Relaxed structures: F-43m GaAs(111)A on R-3m TlErS2(0001)

4 cells of GaAs(111)A on 4 of TlErS2(0001), with [1-10] along [1-210]; the film is strained by −1.2% and −1.2% in the plane and +0.7% along its normal. The learned potential PET-MAD placed the film on the substrate, for up to three pairs of terminations. DFT then relaxed up to 6 Å on each side of the interface, with the rest of the substrate held and the rest of the film rigid, and the same atoms of each slab alone.

The interface (28 As, 12 Er, 28 Ga, 24 S and 12 Tl atoms), relaxed in r2SCAN+rVV10:
104
Lattice="-7.8907 0 0 3.9454 -6.8336 0 0 0 60.48" pbc="T T F"
Tl -2.065 -3.468 7.408
Tl -4.038 -0.051 7.408
S -0.037 -4.573 9.27
S -3.921 -4.535 9.336
S -2.01 -1.156 9.27
S -5.894 -1.118 9.336
Er 1.985 -5.684 10.776
Er 0.013 -2.267 10.776
Er -1.99 -5.7 10.853
Er -3.962 -2.283 10.853
S 0.03 -6.81 12.343
S -1.943 -3.393 12.343
S 1.94 -3.43 12.322
S -0.033 -0.014 12.322
Tl -3.945 -4.556 14.574
Tl 0 -4.556 14.574
Tl -5.918 -1.139 14.574
Tl -1.973 -1.139 14.574
S -1.973 -5.695 16.83
S 1.973 -5.695 16.83
S -3.945 -2.278 16.83
S 0 -2.278 16.83
Er -1.973 -3.417 18.309
Er 1.973 -3.417 18.309
Er -3.945 0 18.309
Er 0 0 18.309
S -3.945 -4.556 19.787
S 0 -4.556 19.787
S -5.918 -1.139 19.787
S -1.973 -1.139 19.787
Tl -1.973 -5.695 22.044
Tl 1.973 -5.695 22.044
Tl -3.945 -2.278 22.044
Tl 0 -2.278 22.044
S -5.905 -3.388 24.302
S -1.986 -3.422 24.287
S -7.861 -0.001 24.303
S -3.975 -0.016 24.299
Er -3.966 -4.566 25.781
Er 0.019 -4.554 25.759
Er -5.928 -1.143 25.808
Er -1.963 -1.12 25.76
S 1.966 -5.696 27.21
S -1.964 -5.667 27.271
S -3.92 -2.279 27.274
S -0.018 -2.286 27.25
Tl -1.925 -3.384 28.956
Tl 0.097 -6.761 29.274
Ga -1.786 -3.31 31.788
Ga 1.889 -3.334 31.887
Ga 0.021 -0.171 31.883
As 0.066 -4.825 32.041
As -5.63 -0.997 31.984
As -2.225 -0.952 32.036
As -3.893 -4.559 32.073
Ga 0.072 -4.537 34.504
Ga -5.851 -1.113 34.48
Ga -1.921 -1.106 34.499
Ga -3.884 -4.537 34.563
As -1.899 -5.677 35.368
As 2.031 -5.675 35.385
As 0.061 -2.251 35.352
As -3.887 -2.248 35.369
Ga -1.901 -5.678 37.811
Ga 2.045 -5.678 37.811
Ga -3.873 -2.261 37.811
Ga 0.072 -2.261 37.811
As -3.874 -6.817 38.648
As 0.072 -6.817 38.648
As -5.846 -3.4 38.648
As -1.901 -3.4 38.648
Ga -3.873 -6.817 41.094
Ga 0.072 -6.817 41.094
Ga -5.846 -3.4 41.094
Ga -1.901 -3.4 41.094
As -3.874 -4.539 41.931
As 0.072 -4.539 41.931
As -5.846 -1.122 41.931
As -1.901 -1.122 41.931
Ga -3.873 -4.539 44.378
Ga 0.072 -4.539 44.378
Ga -5.846 -1.123 44.378
Ga -1.901 -1.123 44.378
As -1.901 -5.678 45.215
As 2.044 -5.678 45.215
As -3.874 -2.261 45.215
As 0.072 -2.261 45.215
Ga -1.901 -5.678 47.662
Ga 2.045 -5.678 47.662
Ga -3.873 -2.261 47.662
Ga 0.072 -2.261 47.662
As -3.873 -6.818 48.251
As 0.073 -6.821 48.567
As -5.844 -3.399 48.567
As -1.903 -3.399 48.569
Ga -3.863 -6.819 50.555
Ga 0.075 -6.675 51.093
Ga -1.768 -3.479 51.098
Ga 1.917 -3.471 51.093
As -3.874 -4.631 51.772
As -5.919 -1.078 51.785
As -1.819 -1.082 51.773
As 0.077 -4.544 52.199
Ga -3.878 -6.814 53.071

The strained slab of F-43m GaAs(111)A alone (28 As and 28 Ga atoms), relaxed in r2SCAN+rVV10:
56
Lattice="-7.8907 0 0 3.9454 -6.8336 0 0 0 34.56" pbc="T T F"
Ga -1.758 -3.29 6.732
Ga 1.886 -3.314 6.735
Ga 0.044 -0.169 6.732
As 0.069 -4.831 6.785
As -5.599 -0.982 6.785
As -2.222 -0.941 6.777
As -3.878 -4.541 6.857
Ga 0.058 -4.536 9.267
Ga -5.856 -1.112 9.267
Ga -1.93 -1.105 9.261
Ga -3.884 -4.532 9.354
As 0.052 -2.249 10.136
As -1.903 -5.677 10.156
As 2.021 -5.672 10.157
As -3.89 -2.243 10.157
Ga -1.912 -5.67 12.594
Ga 2.034 -5.67 12.594
Ga -3.884 -2.253 12.594
Ga 0.061 -2.253 12.594
As -3.884 -6.809 13.43
As 0.061 -6.809 13.43
As -5.857 -3.392 13.43
As -1.912 -3.392 13.43
Ga -3.884 -6.809 15.877
Ga 0.061 -6.809 15.877
Ga -5.857 -3.392 15.877
Ga -1.911 -3.392 15.877
As -3.884 -4.531 16.714
As 0.061 -4.531 16.714
As -5.857 -1.114 16.714
As -1.912 -1.114 16.714
Ga -3.884 -4.531 19.161
Ga 0.061 -4.531 19.161
Ga -5.857 -1.115 19.161
Ga -1.911 -1.115 19.161
As -1.912 -5.67 19.997
As 2.034 -5.67 19.997
As -3.884 -2.253 19.997
As 0.061 -2.253 19.997
Ga -1.912 -5.67 22.444
Ga 2.034 -5.67 22.444
Ga -3.884 -2.253 22.444
Ga 0.061 -2.253 22.444
As -3.884 -6.81 23.034
As 0.062 -6.813 23.35
As -5.855 -3.392 23.349
As -1.913 -3.392 23.351
Ga -3.873 -6.812 25.338
Ga 0.065 -6.667 25.876
Ga -1.779 -3.471 25.88
Ga 1.906 -3.463 25.876
As -3.885 -4.624 26.555
As -5.93 -1.07 26.568
As -1.829 -1.074 26.556
As 0.066 -4.536 26.982
Ga -3.889 -6.806 27.854

The interface (28 As, 12 Er, 28 Ga, 24 S and 12 Tl atoms), relaxed in r2SCAN+rVV10:
104
Lattice="-7.8907 0 0 3.9454 -6.8336 0 0 0 60.48" pbc="T T F"
Tl -2.065 -3.468 7.698
Tl -4.038 -0.051 7.698
S -0.037 -4.573 9.56
S -3.921 -4.535 9.626
S -2.01 -1.156 9.56
S -5.894 -1.118 9.626
Er -1.99 -5.7 11.143
Er 1.985 -5.684 11.066
Er -3.962 -2.283 11.143
Er 0.013 -2.267 11.066
S 0.03 -6.81 12.633
S -1.943 -3.393 12.633
S 1.94 -3.43 12.612
S -0.033 -0.014 12.612
Tl -3.945 -4.556 14.864
Tl 0 -4.556 14.864
Tl -5.918 -1.139 14.864
Tl -1.973 -1.139 14.864
S -1.973 -5.695 17.12
S 1.973 -5.695 17.12
S -3.945 -2.278 17.12
S 0 -2.278 17.12
Er -1.973 -3.417 18.599
Er 1.973 -3.417 18.599
Er -3.945 0 18.599
Er 0 0 18.599
S -3.945 -4.556 20.077
S 0 -4.556 20.077
S -5.918 -1.139 20.077
S -1.973 -1.139 20.077
Tl -1.973 -5.695 22.333
Tl 1.973 -5.695 22.333
Tl -3.945 -2.278 22.333
Tl 0 -2.278 22.333
S -0.023 -6.821 24.606
S -1.952 -3.431 24.583
S 1.923 -3.399 24.644
S 0.011 -0.031 24.571
Er -3.944 -4.574 26.017
Er -1.986 -1.135 26.025
Er -0.011 -4.581 26.147
Er -5.907 -1.108 26.123
S -1.999 -5.68 27.544
S 1.987 -5.739 27.524
S -3.936 -2.293 27.501
S -0.009 -2.223 27.608
Tl -3.474 -4.292 29.632
Tl -3.03 -0.437 29.67
As -0.814 -2.363 29.814
Ga 1.756 -4.506 31.24
Ga -0.011 -1.164 31.832
Ga -4.138 -1.046 32.247
Ga -2.219 -4.641 32.439
As -4.309 -5.729 32.738
As -6.029 -2.405 32.728
As -0.036 -5.559 32.794
As -2.08 -2.253 32.779
Ga -4.047 -5.703 35.198
Ga -0.1 -5.683 35.242
Ga -6.013 -2.275 35.192
Ga -2.069 -2.268 35.249
As -2.071 -6.83 36.062
As 1.874 -6.83 36.062
As -4.044 -3.413 36.062
As -0.098 -3.413 36.062
Ga -2.071 -6.83 38.509
Ga 1.874 -6.83 38.509
Ga -4.044 -3.413 38.509
Ga -0.098 -3.413 38.509
As -2.071 -4.552 39.346
As 1.874 -4.552 39.346
As -4.044 -1.135 39.346
As -0.098 -1.135 39.346
Ga -2.071 -4.552 41.793
Ga 1.874 -4.552 41.793
Ga -4.044 -1.135 41.793
Ga -0.098 -1.135 41.793
As -4.044 -5.691 42.63
As -0.098 -5.691 42.63
As -6.016 -2.274 42.63
As -2.071 -2.274 42.63
Ga -4.044 -5.691 45.077
Ga -0.098 -5.691 45.077
Ga -6.016 -2.274 45.077
Ga -2.071 -2.274 45.077
As -2.071 -6.83 45.913
As 1.874 -6.83 45.913
As -4.044 -3.413 45.913
As -0.098 -3.413 45.913
Ga -2.069 -6.813 48.366
Ga 1.876 -6.829 48.363
Ga -4.026 -3.421 48.365
Ga -0.112 -3.421 48.365
As -2.068 -4.553 49.19
As 1.877 -4.531 49.21
As -4.059 -1.146 49.21
As -0.08 -1.146 49.208
Ga 1.88 -5.015 51.625
Ga -2.068 -4.554 51.639
Ga -3.645 -0.916 51.624
Ga -0.486 -0.917 51.626
As -3.984 -5.668 52.74
As -0.151 -5.667 52.739
As -2.067 -2.342 52.741

The strained slab of F-43m GaAs(111)A alone (28 As and 28 Ga atoms), relaxed in r2SCAN+rVV10:
56
Lattice="-7.8907 0 0 3.9454 -6.8336 0 0 0 35.84" pbc="T T F"
As -2.123 -2.305 6.535
Ga -2.128 -4.208 8.298
Ga -3.758 -1.36 8.302
Ga -0.478 -1.349 8.299
Ga 1.821 -4.582 8.895
As -4.004 -5.775 9.056
As -0.241 -5.773 9.058
As -6.069 -2.2 9.058
As -2.117 -2.309 9.791
Ga -4.058 -5.743 11.63
Ga -0.163 -5.742 11.628
Ga -6.057 -2.283 11.629
Ga -2.111 -2.311 12.074
As -4.083 -3.45 12.579
As -0.138 -3.45 12.579
As -6.056 -0.033 12.579
As -2.11 -0.033 12.579
Ga -4.083 -3.45 15.026
Ga -0.138 -3.45 15.026
Ga -6.056 -0.034 15.026
Ga -2.11 -0.034 15.026
As -2.11 -4.589 15.863
As 1.835 -4.589 15.863
As -4.083 -1.172 15.863
As -0.138 -1.172 15.863
Ga -2.11 -4.589 18.309
Ga 1.835 -4.589 18.309
Ga -4.083 -1.173 18.309
Ga -0.137 -1.173 18.309
As -4.083 -5.728 19.146
As -0.138 -5.728 19.146
As -6.056 -2.311 19.146
As -2.11 -2.311 19.146
Ga -4.083 -5.728 21.593
Ga -0.138 -5.728 21.593
Ga -6.056 -2.312 21.593
Ga -2.11 -2.312 21.593
As -4.083 -3.45 22.43
As -0.138 -3.45 22.43
As -6.056 -0.033 22.43
As -2.11 -0.033 22.43
Ga -4.065 -3.458 24.882
Ga -0.151 -3.459 24.882
Ga -6.054 -0.017 24.883
Ga -2.109 -0.032 24.88
As -2.107 -4.591 25.706
As 1.837 -4.569 25.727
As -4.098 -1.184 25.727
As -0.119 -1.183 25.725
Ga 1.841 -5.053 28.142
Ga -3.684 -0.953 28.14
Ga -0.525 -0.954 28.143
Ga -2.108 -4.591 28.155
As -4.023 -5.705 29.257
As -0.191 -5.704 29.256
As -2.106 -2.38 29.258
